Relaxed point defects in PbSnTe2 (P4/mmm)

Each is one defect in a periodic cell, named by the atoms that it adds and removes. Nearby atoms may have rearranged, and its site needn't be the most stable one. Unless it was free, the lattice is the bulk crystal's, which may come from another functional.

One Te vacancy (Pb12Sn12Te23, charge +2), loosely relaxed in r2SCAN+rVV10:
47
Lattice="-4.5366 -9.0731 -6.4141 4.5366 -9.0731 6.4141 -9.0731 4.5366 6.4141" pbc="T T T"
Sn -6.825 -6.826 -3.263
Te -4.548 -9.087 -3.209
Sn -2.243 -6.757 -2.936
Pb -4.471 -13.605 -0.005
Pb -0.043 -13.592 -0.01
Te -2.211 -11.371 -0.006
Pb -4.54 -9.073 -0.003
Te -11.32 -6.784 -0.003
Te -6.857 -6.767 -0.011
Te -2.264 -6.778 0.031
Pb -9.027 -4.55 -0.002
Pb -4.602 -4.538 -0.005
Te -2.245 -2.25 -0.037
Pb -0.093 -0.074 -0.006
Sn -6.84 -11.399 2.922
Sn -2.286 -2.269 3.107
Te -4.536 -13.622 3.199
Te 0.014 -13.591 3.203
Te -9.066 -9.064 3.189
Te -0.014 -9.075 3.196
Te -4.509 -9.047 3.199
Sn -11.351 -6.809 3.175
Sn -6.805 -6.798 3.222
Te -9.066 -4.538 3.207
Te -4.544 -4.538 3.185
Te 0.021 -4.528 3.213
Sn -6.81 -2.28 3.208
Te -9.079 0.005 3.217
Te -4.512 0.01 3.203
Sn -2.254 -11.319 3.252
Sn -2.261 -6.805 3.303
Te -2.262 -11.32 6.422
Pb 0 -9.07 6.407
Pb -4.434 -8.991 6.411
Te -6.815 -6.823 6.397
Te -2.287 -6.819 6.445
Te 2.27 -6.82 6.389
Pb -9.029 -4.519 6.409
Pb -4.592 -4.546 6.394
Te -6.802 -2.266 6.404
Te -2.267 -2.293 6.375
Pb -9.016 0.012 6.424
Pb -4.576 -0.014 6.405
Sn -6.817 -6.812 9.539
Te -4.52 -4.534 9.597
Sn -6.81 -2.251 9.606
Sn -2.267 -6.798 9.691

One Te vacancy (Pb12Sn12Te23, charge -2), relaxed in r2SCAN+rVV10:
47
Lattice="-4.5366 -9.0731 -6.4141 4.5366 -9.0731 6.4141 -9.0731 4.5366 6.4141" pbc="T T T"
Pb -4.675 -9.212 -4.09
Sn -2.384 -11.101 -3.192
Sn -2.632 -7.036 -3.09
Sn -6.569 -6.747 -3.144
Pb -4.491 -8.997 -0.607
Te -2.171 -2.208 -0.159
Te -2.258 -11.352 -0.055
Te -2.282 -6.874 -0.125
Te -6.709 -6.794 -0.072
Pb -9.104 -4.523 -0.088
Pb -4.416 -4.354 -0.073
Te -6.762 -11.339 -0.008
Pb -9.087 -8.96 -0.046
Te -4.558 -9.181 3.031
Te 0.076 -13.658 3.14
Te -4.45 -13.647 3.14
Te 0.101 -9.061 3.139
Te -9.09 -4.661 3.125
Te 0.011 -4.67 3.128
Te -4.199 -4.306 3.145
Te -4.569 -0.095 3.134
Te -8.975 0.014 3.095
Sn -2.474 -11.373 3.151
Te -8.946 -9.081 3.151
Sn -6.955 -6.878 3.223
Sn -6.844 -2.139 3.217
Sn -6.749 -11.272 3.282
Sn 2.168 -6.806 3.268
Sn -2.26 -6.693 3.255
Sn -2.369 -2.07 3.47
Pb -4.707 -9.26 6.232
Te -6.914 -11.512 6.305
Te -2.25 -11.352 6.33
Pb 0.036 -9.07 6.339
Te -2.286 -6.894 6.285
Te -6.737 -6.824 6.305
Te 2.338 -6.835 6.332
Te -6.777 -2.273 6.32
Pb -9.069 0.084 6.318
Te -6.827 2.261 6.345
Pb -9.096 -9.095 6.355
Pb 0.019 -4.67 6.365
Pb -9.063 -4.572 6.357
Pb -4.532 -4.512 6.472
Te -4.538 -4.613 9.621
Sn -2.455 -6.773 9.674
Sn -6.75 -6.665 9.661

One Te vacancy (Pb12Sn12Te23, charge +1, atomic moments summing to 0.4 μB), relaxed in r2SCAN+rVV10:
47
Lattice="-4.5366 -9.0731 -6.4141 4.5366 -9.0731 6.4141 -9.0731 4.5366 6.4141" pbc="T T T"
Te -4.555 -9.087 -3.211
Sn -6.821 -6.831 -3.243
Sn -2.26 -6.755 -3.062
Pb -4.499 -13.629 -0.001
Te -2.199 -11.408 -0.001
Pb -4.536 -9.07 -0.005
Te -11.323 -6.784 -0.001
Te -2.252 -6.773 -0.031
Te -6.864 -6.729 -0.009
Pb -4.569 -4.513 -0.012
Pb -9.137 -4.444 0.006
Te -2.196 -2.201 -0.017
Sn -6.836 -11.401 3.048
Sn -2.284 -2.259 3.142
Te -4.534 -13.612 3.192
Te 0.02 -13.597 3.21
Sn -2.275 -11.322 3.234
Te -9.067 -9.06 3.186
Te -0.007 -9.068 3.198
Te -4.49 -9.043 3.203
Sn -11.346 -6.816 3.193
Sn -6.824 -6.8 3.209
Te -9.057 -4.541 3.214
Te -4.538 -4.537 3.183
Te 0.024 -4.524 3.214
Sn -6.816 -2.292 3.221
Te -9.075 0.006 3.214
Te -4.51 0.005 3.202
Sn -2.274 -6.819 3.255
Pb -9.053 -13.566 6.415
Te -2.256 -11.316 6.417
Pb -9.011 -9.154 6.398
Pb -4.551 -9.115 6.405
Pb 0.002 -9.07 6.407
Te -2.327 -6.866 6.417
Te -6.808 -6.822 6.4
Te 2.27 -6.825 6.395
Pb -4.576 -4.554 6.392
Pb -9.057 -4.539 6.412
Te -6.802 -2.264 6.406
Te -2.269 -2.294 6.428
Pb -9.032 0.024 6.423
Pb -4.551 0.007 6.404
Sn -6.82 -6.823 9.566
Te -4.515 -4.53 9.601
Sn -6.82 -2.249 9.594
Sn -2.28 -6.793 9.665

One Te vacancy (Pb12Sn12Te23, charge -1, atomic moments summing to 0.5 μB), relaxed in r2SCAN+rVV10:
47
Lattice="-4.5366 -9.0731 -6.4141 4.5366 -9.0731 6.4141 -9.0731 4.5366 6.4141" pbc="T T T"
Pb -4.642 -9.208 -4.194
Sn -2.317 -11.17 -3.127
Sn -2.583 -6.958 -3.084
Sn -6.578 -6.7 -3.083
Pb -4.516 -8.976 -0.577
Te -2.152 -2.181 -0.166
Te -2.271 -11.355 -0.059
Pb -9.092 -8.957 -0.065
Te -2.277 -6.876 -0.126
Te -6.703 -6.782 -0.07
Pb -9.121 -4.508 -0.068
Te -6.755 -11.351 -0.043
Pb -4.379 -4.336 -0.046
Te -4.566 -9.194 3.015
Te -4.449 -13.669 3.137
Te 0.084 -13.674 3.148
Te 0.076 -9.086 3.133
Te -8.994 -9.035 3.142
Te -9.081 -4.667 3.135
Te 0.01 -4.664 3.118
Te -4.231 -4.344 3.145
Te -4.57 -0.106 3.123
Te -8.999 -0.02 3.098
Sn -2.461 -11.332 3.188
Sn -6.936 -6.828 3.249
Sn -6.833 -2.135 3.236
Sn -6.757 -11.284 3.293
Sn 2.153 -6.824 3.265
Sn -2.25 -6.699 3.266
Sn -2.386 -2.123 3.445
Pb -4.692 -9.249 6.245
Te -6.942 -11.531 6.309
Te -2.249 -11.375 6.313
Pb 0.028 -9.058 6.346
Te -2.294 -6.899 6.283
Te 2.355 -6.86 6.296
Te -6.751 -6.833 6.288
Te -6.778 -2.269 6.314
Pb -9.073 0.087 6.321
Te -6.838 2.258 6.306
Pb -9.104 -9.086 6.362
Pb 0.031 -4.681 6.358
Pb -9.056 -4.54 6.37
Pb -4.54 -4.508 6.485
Te -4.539 -4.616 9.618
Sn -2.47 -6.792 9.656
Sn -6.74 -6.653 9.668

One Te vacancy (Pb12Sn12Te23, charge -3, atomic moments summing to 0.5 μB), relaxed in r2SCAN+rVV10:
47
Lattice="-4.5366 -9.0731 -6.4141 4.5366 -9.0731 6.4141 -9.0731 4.5366 6.4141" pbc="T T T"
Pb -4.649 -9.183 -3.979
Sn -2.371 -11.096 -3.18
Sn -2.645 -7.035 -3.143
Sn -6.573 -6.754 -3.129
Pb -4.519 -9.038 -0.662
Te -2.25 -11.351 -0.065
Te -2.273 -6.865 -0.121
Te -6.728 -6.806 -0.063
Pb -9.13 -4.539 -0.085
Pb -4.433 -4.387 -0.05
Te -2.188 -2.222 -0.1
Pb -9.078 -8.974 -0.045
Te -4.543 -9.16 3.017
Te -4.437 -13.624 3.146
Te 0.058 -13.649 3.147
Te 0.111 -9.066 3.14
Te -0.008 -4.652 3.116
Te -9.058 -4.644 3.138
Te -4.553 -0.097 3.139
Te -8.963 0.031 3.099
Sn -2.44 -11.365 3.168
Te -8.956 -9.087 3.156
Sn -6.861 -6.802 3.233
Sn -2.296 -6.71 3.23
Te -4.426 -4.534 3.166
Sn -6.835 -2.125 3.218
Sn -6.761 -11.239 3.259
Sn 2.194 -6.769 3.273
Sn -2.357 -2.162 3.346
Pb -4.66 -9.209 6.216
Te -6.846 -11.436 6.3
Te -2.245 -11.36 6.343
Pb -9.103 -9.096 6.331
Pb 0.027 -9.06 6.342
Te -2.268 -6.856 6.302
Te 2.339 -6.856 6.336
Te -6.751 -6.83 6.346
Te -6.782 -2.271 6.329
Pb -9.1 0.061 6.309
Te -6.819 2.248 6.339
Pb 0.031 -4.643 6.354
Pb -9.062 -4.538 6.356
Te -2.231 -2.28 6.362
Pb -4.54 -4.504 6.47
Te -4.53 -4.612 9.636
Sn -2.436 -6.771 9.668
Sn -6.746 -6.656 9.67

One Pb vacancy (Pb11Sn12Te24, charge -2), relaxed in r2SCAN+rVV10:
47
Lattice="-4.5366 -9.0731 -6.4141 4.5366 -9.0731 6.4141 -9.0731 4.5366 6.4141" pbc="T T T"
Sn -2.315 -11.349 -3.263
Te -4.536 -9.058 -3.322
Sn -2.309 -6.85 -3.262
Sn -6.769 -6.857 -3.239
Pb -4.527 -9.067 -0.146
Te -2.217 -15.923 0
Pb -0.004 -13.676 0.005
Te -2.253 -11.338 -0.013
Pb -9.115 -8.991 -0.002
Te -6.806 -6.802 0
Te -2.262 -6.792 -0.025
Pb -9.127 -4.536 -0.004
Pb -4.456 -4.442 0.021
Te -2.228 -2.219 0.021
Te -4.539 -13.603 3.216
Te 0.003 -13.608 3.209
Sn -6.821 -11.374 3.192
Sn -2.277 -11.36 3.18
Te -9.089 -9.07 3.222
Te -4.528 -9.066 3.167
Te -0.012 -9.065 3.207
Sn -6.775 -6.814 3.185
Sn -2.307 -6.826 3.209
Te -9.056 -4.526 3.198
Te -4.543 -4.531 3.242
Te 0.019 -4.521 3.184
Sn -6.798 -2.278 3.223
Sn -2.257 -2.276 3.2
Te -9.068 0.016 3.194
Te -4.536 0.013 3.191
Te -6.841 -11.379 6.384
Te -2.268 -11.339 6.413
Pb -4.612 -9.167 6.383
Pb 0.044 -9.082 6.41
Te -6.811 -6.813 6.43
Te -2.267 -6.798 6.406
Pb 0.045 -4.62 6.41
Pb -9.071 -4.537 6.41
Te -6.814 -2.264 6.423
Te -2.267 -2.267 6.411
Pb -9.075 0.059 6.398
Te -6.857 2.315 6.405
Pb -4.548 -4.547 6.552
Sn -2.303 -6.786 9.633
Sn -6.767 -6.787 9.657
Te -4.531 -4.535 9.727
Sn -6.754 -2.295 9.662

One Sn vacancy (Pb12Sn11Te24, charge -2), relaxed in r2SCAN+rVV10:
47
Lattice="-4.5366 -9.0731 -6.4141 4.5366 -9.0731 6.4141 -9.0731 4.5366 6.4141" pbc="T T T"
Sn -2.281 -11.298 -3.217
Te -4.606 -9.13 -3.195
Sn -6.769 -6.806 -3.204
Te -2.259 -11.341 -0.033
Pb -9.066 -9.066 0.015
Pb -4.544 -9.066 0.016
Pb -0.028 -9.052 -0.022
Te -11.342 -6.802 0.013
Te -6.806 -6.795 -0.033
Te -2.269 -6.798 0.022
Pb -4.511 -4.555 -0.013
Pb -13.589 -4.517 0.016
Pb -9.105 -4.506 0.006
Pb -0.024 -4.544 -0.017
Te -6.801 -2.271 0.021
Te -2.265 -2.266 -0.029
Sn -2.27 -6.79 3.093
Te -4.474 -13.559 3.202
Te -0.006 -13.586 3.205
Sn -2.242 -11.415 3.201
Sn 2.253 -11.388 3.215
Te -9.103 -9.095 3.217
Te -4.529 -9.068 3.203
Te 0.043 -9.052 3.185
Sn 2.266 -6.802 3.205
Sn -6.829 -6.726 3.215
Te -9.057 -4.552 3.198
Te -4.594 -4.583 3.201
Te 0.02 -4.52 3.196
Sn -6.87 -2.265 3.203
Sn -2.224 -2.189 3.225
Te -4.529 0.005 3.202
Te -9.003 0.065 3.19
Sn -6.827 -11.356 3.315
Te -6.801 -11.338 6.382
Pb -9.056 -9.083 6.428
Pb -4.535 -9.061 6.395
Pb -0.013 -9.071 6.392
Te -6.816 -6.8 6.438
Te -2.259 -6.802 6.413
Te 2.267 -6.802 6.413
Pb -4.525 -4.542 6.406
Pb -0.017 -4.524 6.418
Te -6.798 -2.27 6.394
Te -2.272 -2.264 6.403
Sn -2.316 -6.875 9.6
Te -4.543 -4.545 9.623

One interstitial Te atom (Pb12Sn12Te25, charge -2), relaxed in r2SCAN+rVV10:
49
Lattice="-4.5366 -9.0731 -6.4141 4.5366 -9.0731 6.4141 -9.0731 4.5366 6.4141" pbc="T T T"
Sn -6.824 -6.6 -3.228
Te -5.01 -8.846 -3.096
Sn -2.436 -12.715 -2.459
Te -2.434 -6.897 -0.17
Pb -0.206 -4.663 -0.183
Te -2.202 -15.854 0.03
Pb -4.658 -9.211 -0.001
Pb -8.893 -8.946 0.017
Te -6.744 -6.55 0.007
Pb -9.293 -4.804 0.008
Pb -4.452 -4.401 0.016
Te -2.233 -2.076 -0.03
Pb -4.496 -13.663 0.068
Pb 0.059 -13.653 0.098
Te -2.188 -11.11 0.117
Pb -13.341 -4.734 0.252
Te -11.006 -5.799 2.494
Te -0.556 -4.602 2.925
Te -9.139 0.131 2.976
Te -4.707 -9.02 3.118
Sn -2.449 -6.929 3.069
Te -4.404 0.435 3.101
Te -4.533 -13.401 3.182
Te 0.062 -13.394 3.219
Te -8.733 -8.965 3.164
Te -0.045 -8.873 3.151
Sn -6.76 -6.705 3.177
Te -4.606 -4.304 3.217
Sn -11.315 -2.892 3.229
Sn -2.361 -2.276 3.169
Sn -6.838 -11.409 3.252
Sn -2.228 -11.366 3.278
Sn 2.244 -6.96 3.331
Te -8.427 -3.904 3.253
Sn -6.477 -1.906 3.447
Te -6.909 2.009 5.754
Te -2.298 -6.666 6.102
Pb -4.504 -9.098 6.296
Pb -8.937 -4.369 6.337
Te -2.264 -11.275 6.379
Te -6.769 -11.248 6.364
Pb -0.034 -9.063 6.36
Te -6.859 -6.742 6.386
Te -2.344 -2.328 6.361
Pb -4.615 -4.541 6.465
Te -6.71 -1.997 6.562
Sn -2.343 -6.905 9.314
Sn -6.747 -6.806 9.553
Te -4.626 -4.413 9.696

One interstitial Te atom (Pb12Sn12Te25, charge -3, atomic moments summing to 0.5 μB), relaxed in r2SCAN+rVV10:
49
Lattice="-4.5366 -9.0731 -6.4141 4.5366 -9.0731 6.4141 -9.0731 4.5366 6.4141" pbc="T T T"
Sn -6.864 -6.573 -3.21
Te -5.026 -8.771 -3.084
Sn -2.401 -12.787 -2.465
Te -2.408 -6.903 -0.178
Pb -0.221 -4.655 -0.169
Pb -4.693 -9.165 -0.016
Pb -8.868 -8.974 -0.014
Te -6.755 -6.536 0.017
Pb -4.426 -4.412 0.004
Te -2.219 -2.077 -0.026
Te -2.184 -15.931 0.059
Pb -4.457 -13.683 0.06
Pb -0.012 -13.633 0.071
Te -2.213 -11.102 0.083
Pb -9.368 -4.807 0.061
Pb -13.29 -4.739 0.281
Te -11.111 -5.765 2.494
Te -0.545 -4.609 2.95
Te -9.146 0.121 2.984
Te -4.686 -9.014 3.115
Te -8.693 -8.926 3.129
Sn -2.432 -6.933 3.055
Te -4.416 0.424 3.093
Te -4.55 -13.368 3.186
Te 0.059 -13.396 3.203
Te -0.042 -8.873 3.155
Sn -6.728 -6.695 3.171
Te -4.574 -4.282 3.214
Sn -11.323 -2.863 3.172
Sn -2.343 -2.261 3.182
Sn -6.822 -11.381 3.254
Sn -2.231 -11.372 3.264
Te -8.444 -3.929 3.269
Sn 2.239 -6.953 3.362
Sn -6.488 -1.929 3.444
Te -6.888 1.952 5.774
Te -2.291 -6.67 6.108
Te -6.786 -11.209 6.339
Pb -4.488 -9.092 6.289
Pb -8.927 -4.39 6.333
Te -2.261 -11.302 6.382
Pb -0.064 -9.067 6.359
Te -6.844 -6.764 6.382
Te -2.305 -2.356 6.359
Pb -4.632 -4.529 6.474
Te -6.701 -2.012 6.57
Sn -2.362 -6.906 9.331
Sn -6.744 -6.804 9.552
Te -4.612 -4.403 9.7

One interstitial Pb atom (Pb13Sn12Te24, charge +2), relaxed in r2SCAN+rVV10:
49
Lattice="-4.5366 -9.0731 -6.4141 4.5366 -9.0731 6.4141 -9.0731 4.5366 6.4141" pbc="T T T"
Te -5.067 -9.207 -3.199
Sn -6.832 -6.78 -3.16
Sn -2.31 -11.819 -2.898
Sn -2.225 -6.327 -2.922
Pb -8.803 -4.483 -0.15
Pb -4.552 -9.146 -0.098
Te -2.268 -6.836 -0.06
Te -2.32 -2.305 -0.069
Te -2.243 -11.361 -0.039
Pb -9.068 -9.058 -0.002
Te -6.773 -6.817 -0.036
Pb -4.592 -4.568 0.039
Pb -11.332 -4.546 2.109
Te -4.6 -13.578 3.15
Te 0.08 -13.569 3.211
Sn -6.822 -11.442 3.209
Sn 2.18 -11.249 3.235
Te -9.149 -9.135 3.209
Te -4.417 -9.106 3.154
Te -0.005 -9.09 3.168
Sn 2.289 -6.855 3.235
Te -4.618 -4.693 3.197
Te 0.01 -4.55 3.178
Te -8.514 -4.429 3.211
Te -9.06 -0.017 3.161
Te -4.448 0.111 3.189
Sn -2.201 -11.183 3.341
Sn -6.776 -6.866 3.279
Sn -2.41 -6.848 3.295
Sn -2.419 -2.415 3.255
Sn -6.713 -2.073 3.328
Te -6.765 -11.298 6.213
Te -6.8 2.194 6.234
Pb 4.267 -9.121 6.262
Te -2.275 -6.79 6.34
Pb -9.036 -4.503 6.337
Te -2.321 -2.341 6.35
Te -2.196 -11.297 6.369
Pb -9.008 -9.112 6.439
Pb -4.576 -9.071 6.358
Pb 0.055 -8.981 6.411
Te -6.825 -6.859 6.385
Te 2.268 -6.768 6.36
Pb -4.597 -4.556 6.383
Pb -0.075 -4.539 6.389
Te -6.778 -2.218 6.416
Pb -9.056 0.045 6.397
Sn -2.161 -6.713 9.645
Te -4.51 -4.525 9.564

One interstitial Pb atom (Pb13Sn12Te24, charge +3, atomic moments summing to 0.7 μB), relaxed in r2SCAN+rVV10:
49
Lattice="-4.5366 -9.0731 -6.4141 4.5366 -9.0731 6.4141 -9.0731 4.5366 6.4141" pbc="T T T"
Te -5.068 -9.151 -3.235
Sn -6.848 -6.756 -3.176
Sn -2.301 -11.855 -2.878
Sn -2.218 -6.306 -2.876
Te -2.258 -15.796 -0.067
Pb -4.529 -9.125 -0.083
Te -6.799 -6.873 -0.066
Pb -8.785 -4.469 -0.148
Te -2.342 -2.355 -0.08
Te -2.262 -11.42 -0.012
Te -2.223 -6.766 -0.003
Pb -4.624 -4.579 0.04
Pb -11.324 -4.539 2.206
Te -4.589 -13.565 3.129
Te 0.01 -9.106 3.145
Te 0.07 -13.579 3.206
Sn -6.837 -11.46 3.203
Sn 2.192 -11.251 3.231
Te -9.145 -9.154 3.198
Te -4.441 -9.133 3.15
Sn 2.254 -6.863 3.223
Te -4.592 -4.701 3.183
Te 0.003 -4.552 3.163
Te -8.49 -4.438 3.165
Sn -2.408 -2.393 3.234
Te -9.037 -0.017 3.166
Te -4.455 0.13 3.186
Sn -2.21 -11.189 3.338
Sn -6.76 -6.87 3.261
Sn -2.428 -6.868 3.317
Sn -6.71 -2.063 3.304
Te -6.806 -11.404 6.239
Pb 4.248 -9.137 6.261
Pb -9.057 -4.52 6.334
Te -6.757 2.313 6.256
Te -2.169 -11.253 6.358
Pb -8.979 -9.105 6.444
Pb -4.6 -9.115 6.372
Pb 0.07 -8.965 6.407
Te -2.301 -6.861 6.365
Te -6.791 -6.831 6.367
Pb -0.108 -4.563 6.378
Pb -4.565 -4.535 6.373
Te -6.797 -2.266 6.415
Te -2.297 -2.273 6.359
Pb -4.574 0 6.418
Pb -9.029 0.093 6.404
Te -4.525 -4.526 9.547
Sn -2.172 -6.687 9.649

One interstitial Sn atom (Pb12Sn13Te24, charge +4), loosely relaxed in r2SCAN+rVV10:
49
Lattice="-4.5366 -9.0731 -6.4141 4.5366 -9.0731 6.4141 -9.0731 4.5366 6.4141" pbc="T T T"
Te -4.984 -9.163 -3.272
Sn -6.835 -6.753 -3.305
Sn -2.308 -11.798 -2.846
Sn -2.214 -6.356 -2.819
Te -2.238 -15.75 -0.066
Te -6.812 -6.93 -0.07
Pb -8.74 -4.447 -0.145
Te -2.373 -2.398 -0.072
Te -2.278 -11.49 0.044
Te -6.793 -11.265 -0.003
Pb -4.479 -9.083 -0.037
Te -11.262 -6.618 -0.028
Pb -4.635 -4.585 0.013
Te -2.177 -6.705 0.066
Sn -11.332 -4.511 2.262
Te -4.582 -13.576 3.139
Sn 2.188 -11.266 3.105
Te 0.001 -9.118 3.146
Sn -6.761 -6.868 3.109
Te -8.575 -4.461 3.13
Sn -2.417 -2.4 3.096
Te 0.086 -13.626 3.195
Sn -6.845 -11.483 3.163
Te -9.171 -9.145 3.186
Te -4.451 -9.148 3.162
Te -4.592 -4.71 3.176
Te 0.012 -4.537 3.184
Sn -6.721 -2.047 3.232
Te -9.057 -0.05 3.184
Te -4.464 0.119 3.169
Sn -2.189 -11.171 3.335
Sn -2.457 -6.873 3.364
Pb 4.215 -9.149 6.243
Te -6.854 -11.584 6.357
Te -2.141 -11.209 6.37
Pb -8.931 -9.095 6.438
Pb -4.647 -9.142 6.409
Pb 0.087 -8.933 6.405
Te -2.35 -6.936 6.425
Te -6.765 -6.768 6.37
Pb -0.132 -4.583 6.398
Pb -9.094 -4.546 6.363
Pb -4.53 -4.488 6.363
Te -6.831 -2.326 6.396
Pb -4.595 -0.008 6.394
Pb -9.017 0.14 6.435
Te -4.52 -4.536 9.54
Sn -6.804 -2.293 9.547
Sn -2.149 -6.634 9.706

One interstitial Sn atom (Pb12Sn13Te24, charge +2), relaxed in r2SCAN+rVV10:
49
Lattice="-4.5366 -9.0731 -6.4141 4.5366 -9.0731 6.4141 -9.0731 4.5366 6.4141" pbc="T T T"
Te -5.039 -9.196 -3.219
Sn -6.835 -6.773 -3.16
Sn -2.294 -11.771 -2.917
Sn -2.236 -6.378 -2.945
Pb -4.561 -9.142 -0.094
Te -2.266 -6.844 -0.069
Pb -8.848 -4.497 -0.13
Te -2.306 -2.298 -0.066
Te -2.239 -11.347 -0.05
Pb -9.06 -9.053 -0.008
Te -6.771 -6.808 -0.039
Pb -4.585 -4.558 0.036
Sn -11.329 -4.549 2.162
Te -4.612 -13.584 3.149
Te 0.082 -13.587 3.203
Sn -6.824 -11.438 3.226
Sn 2.186 -11.251 3.241
Te -9.154 -9.115 3.201
Te -4.409 -9.105 3.152
Te -0.007 -9.098 3.161
Sn 2.284 -6.854 3.236
Te -4.618 -4.678 3.195
Te 0.024 -4.515 3.164
Te -8.535 -4.437 3.189
Te -9.072 -0.051 3.152
Te -4.448 0.098 3.188
Sn -2.205 -11.195 3.341
Sn -6.774 -6.87 3.279
Sn -2.409 -6.843 3.297
Sn -2.412 -2.409 3.261
Sn -6.713 -2.076 3.32
Te -6.766 -11.31 6.249
Pb 4.309 -9.109 6.282
Te -2.272 -6.787 6.338
Pb -9.028 -4.5 6.335
Te -6.801 2.209 6.263
Te -2.209 -11.31 6.362
Pb -9.02 -9.113 6.434
Pb -4.577 -9.07 6.359
Pb 0.045 -8.996 6.41
Te -6.829 -6.865 6.383
Te 2.263 -6.776 6.36
Pb -4.599 -4.562 6.385
Pb -0.067 -4.535 6.381
Te -2.325 -2.341 6.358
Te -6.773 -2.211 6.409
Pb -9.06 0.041 6.386
Te -4.509 -4.519 9.568
Sn -2.166 -6.717 9.654

One interstitial Sn atom (Pb12Sn13Te24, charge +3, atomic moments summing to 0.7 μB), relaxed in r2SCAN+rVV10:
49
Lattice="-4.5366 -9.0731 -6.4141 4.5366 -9.0731 6.4141 -9.0731 4.5366 6.4141" pbc="T T T"
Te -5.022 -9.174 -3.272
Sn -6.848 -6.765 -3.199
Sn -2.294 -11.791 -2.905
Sn -2.218 -6.337 -2.854
Te -2.248 -15.788 -0.076
Pb -4.505 -9.115 -0.073
Te -6.795 -6.892 -0.065
Te -11.277 -6.685 -0.077
Pb -8.777 -4.467 -0.143
Te -2.357 -2.362 -0.077
Te -2.26 -11.435 -0.011
Te -2.194 -6.749 0.023
Pb -4.628 -4.587 0.03
Sn -11.325 -4.49 2.259
Te -4.592 -13.573 3.126
Te -4.446 -9.143 3.149
Te 0.007 -9.1 3.14
Te -8.533 -4.451 3.125
Te 0.071 -13.611 3.195
Sn -6.849 -11.487 3.2
Sn 2.175 -11.264 3.207
Te -9.138 -9.128 3.187
Sn -6.762 -6.884 3.234
Sn 2.263 -6.842 3.202
Te -4.591 -4.688 3.182
Te 0.009 -4.527 3.167
Sn -2.418 -2.404 3.202
Te -9.048 -0.041 3.163
Te -4.459 0.111 3.17
Sn -2.199 -11.186 3.335
Sn -2.445 -6.873 3.338
Sn -6.711 -2.06 3.279
Te -6.833 -11.486 6.311
Pb 4.247 -9.144 6.261
Pb -9.064 -4.534 6.337
Te -2.155 -11.244 6.356
Pb -8.967 -9.103 6.435
Pb -4.622 -9.134 6.382
Pb 0.071 -8.951 6.405
Te -2.33 -6.88 6.382
Te -6.778 -6.819 6.367
Pb -0.113 -4.57 6.384
Pb -4.56 -4.519 6.368
Te -6.812 -2.277 6.386
Te -2.284 -2.246 6.372
Pb -4.583 0.004 6.402
Pb -9.015 0.121 6.415
Te -4.53 -4.537 9.541
Sn -2.159 -6.66 9.688

Pb in place of one Te atom (Pb13Sn12Te23, charge -2), relaxed in r2SCAN+rVV10:
48
Lattice="-4.5366 -9.0731 -6.4141 4.5366 -9.0731 6.4141 -9.0731 4.5366 6.4141" pbc="T T T"
Pb -4.54 -9.079 -6.289
Sn -2.368 -11.258 -3.226
Pb -4.542 -9.085 -3.205
Sn -2.448 -6.981 -3.241
Sn -6.709 -6.911 -3.202
Pb -4.53 -9.071 -0.118
Te -2.271 -15.875 0.003
Te -6.805 -11.344 0.019
Te -2.252 -11.341 -0.005
Pb -9.065 -9.07 0.012
Pb 0.001 -9.074 0.005
Te -11.323 -6.805 -0.013
Te -6.812 -6.795 0.012
Te -2.247 -6.789 0.014
Pb -9.073 -4.535 -0.012
Pb -4.536 -4.546 0.027
Te -6.789 -2.261 0.012
Te -2.287 -2.278 -0.017
Te -4.503 -13.563 3.206
Te 0.002 -13.583 3.214
Sn -2.301 -11.381 3.189
Sn -6.808 -11.349 3.206
Sn 2.278 -11.347 3.234
Te -9.09 -9.104 3.208
Te -4.535 -9.078 3.177
Te 0.008 -9.064 3.207
Sn -6.767 -6.787 3.21
Sn -2.289 -6.814 3.178
Te -4.586 -4.593 3.228
Te -9.06 -4.54 3.199
Te 0.01 -4.546 3.198
Sn -6.81 -2.273 3.2
Sn -2.117 -2.121 3.238
Te -4.537 0.021 3.212
Te -9.017 0.062 3.186
Te -6.8 -11.336 6.396
Pb -9.069 -9.067 6.41
Pb -4.549 -9.088 6.373
Pb 0.004 -9.068 6.408
Te -6.799 -6.803 6.437
Te -2.268 -6.802 6.392
Pb 0.004 -4.543 6.419
Te -6.811 -2.267 6.398
Pb -9.073 0.015 6.39
Pb -4.523 -4.524 6.458
Sn -2.315 -6.838 9.608
Sn -6.779 -2.246 9.632
Te -4.525 -4.517 9.655
